Relaxed structures: NbVW

One point defect at a time was put into NbVW: V vacancy; W vacancy. The perfect cell has 36 atoms. Its lattice was held, and the atoms relaxed.

NbVW (Imma), relaxed in PBEsol:
{"group": "Imma", "cell": {"a": 5.082, "b": 5.19, "c": 7.248}, "sites": [["Nb", "4e", 0, 0.25, 0.625], ["V", "4c", 0.25, 0.25, 0.25], ["W", "4a", 0, 0, 0]]}

A neutral V vacancy in NbVW (Imma), 36-atom cell, relaxed in r2SCAN:
{"group": "C2/m", "cell": {"a": 8.917, "b": 15.637, "c": 8.917, "beta": 109.82}, "sites": [["Nb", "4i", 0.0551, 0.5, 0.1839], ["Nb", "4i", 0.0641, 0, 0.6811], ["Nb", "8j", 0.0618, 0.1729, 0.1905], ["Nb", "8j", 0.0646, 0.3346, 0.6895], ["V", "2d", 0, 0.5, 0.5], ["V", "4g", 0, 0.3356, 0], ["V", "4h", 0, 0.1674, 0.5], ["V", "4i", 0.2373, 0, 0.2414], ["V", "8j", 0.2497, 0.335, 0.2487], ["W", "4e", 0.25, 0.25, 0], ["W", "4f", 0.25, 0.25, 0.5], ["W", "8j", 0.2361, 0.0823, 0.996], ["W", "8j", 0.2498, 0.0833, 0.4983]]}

A neutral V vacancy in NbVW (Imma), 36-atom cell, relaxed in PBEsol:
{"group": "C2/m", "cell": {"a": 8.852, "b": 15.57, "c": 8.852, "beta": 109.93}, "sites": [["Nb", "4i", 0.055, 0, 0.1835], ["Nb", "4i", 0.0642, 0.5, 0.6813], ["Nb", "8j", 0.062, 0.3273, 0.1903], ["Nb", "8j", 0.0648, 0.1652, 0.6897], ["V", "2c", 0, 0, 0.5], ["V", "4g", 0, 0.1643, 0], ["V", "4h", 0, 0.3325, 0.5], ["V", "4i", 0.2366, 0.5, 0.2413], ["V", "8j", 0.2497, 0.1649, 0.2484], ["W", "4e", 0.25, 0.25, 0], ["W", "4f", 0.25, 0.25, 0.5], ["W", "8j", 0.2353, 0.4177, 0.9959], ["W", "8j", 0.2498, 0.4167, 0.4983]]}

A neutral W vacancy in NbVW (Imma), 36-atom cell, relaxed in r2SCAN:
35
Lattice="-5.1263 0 7.2966 -5.1263 0 -7.2966 2.5632 -7.8183 3.6483" pbc="T T T"
V -3.845 -1.303 -5.472
W -2.563 -7.674 -3.571
W -2.545 -0.023 -3.62
Nb -5.114 -1.328 -2.752
V -3.797 -4.02 -1.944
V -6.384 -3.913 -1.847
Nb -2.556 -1.349 -0.953
Nb -7.702 -1.279 -0.896
Nb -2.556 -6.588 -0.828
W -5.145 -7.812 0.034
W -5.126 -5.212 0
W 0 -5.212 0
W -5.107 -2.612 -0.034
W -5.128 -0.007 0
Nb -7.696 -3.836 0.828
Nb -2.558 -3.919 0.875
V -3.869 -6.511 1.847
V -1.256 -6.526 1.836
V -6.405 -1.326 1.848
V -3.845 -1.303 1.824
V -1.285 -1.28 1.801
V -6.456 -6.405 1.944
V 1.316 -6.426 1.921
Nb -5.065 -3.873 2.698
Nb -0.058 -3.88 2.671
W -2.563 -5.212 3.648
W -7.689 -2.751 3.571
W -2.562 -2.599 3.649
Nb -0.061 -6.551 4.599
Nb -5.069 -6.544 4.626
Nb -5.134 -1.257 4.602
V -6.442 -3.998 5.376
V -3.87 -3.898 5.46
Nb -2.568 -6.505 6.422
W -5.144 -2.583 7.268

A neutral W vacancy in NbVW (Imma), 36-atom cell, relaxed in PBEsol:
35
Lattice="-5.0817 0 7.2477 -5.0817 0 -7.2477 2.5409 -7.7849 3.6238" pbc="T T T"
V -3.811 -1.297 -5.436
W -2.524 -0.024 -3.594
W -2.542 -7.642 -3.546
Nb -5.067 -1.321 -2.733
V -3.762 -4.006 -1.931
V -6.328 -3.897 -1.836
Nb -7.637 -1.274 -0.891
Nb -2.532 -1.343 -0.949
Nb -2.534 -6.556 -0.826
W -5.101 -7.778 0.036
W -5.082 -5.19 0
W 0 -5.19 0
W -5.062 -2.602 -0.036
W -5.083 -0.009 -0.001
Nb -7.629 -3.824 0.826
Nb -2.535 -3.9 0.87
V -3.836 -6.483 1.836
V -1.243 -6.496 1.826
V -6.35 -1.323 1.836
V -3.811 -1.297 1.812
V -1.272 -1.272 1.788
V -6.401 -6.374 1.931
V 1.305 -6.397 1.906
Nb -5.023 -3.857 2.68
Nb -0.053 -3.864 2.653
W -7.622 -2.738 3.546
W -2.541 -5.19 3.624
W -2.539 -2.586 3.625
Nb -5.028 -6.516 4.595
Nb -0.058 -6.523 4.567
Nb -5.091 -1.252 4.573
V -6.386 -3.983 5.342
V -3.839 -3.884 5.422
Nb -2.547 -6.48 6.378
W -5.099 -2.571 7.218
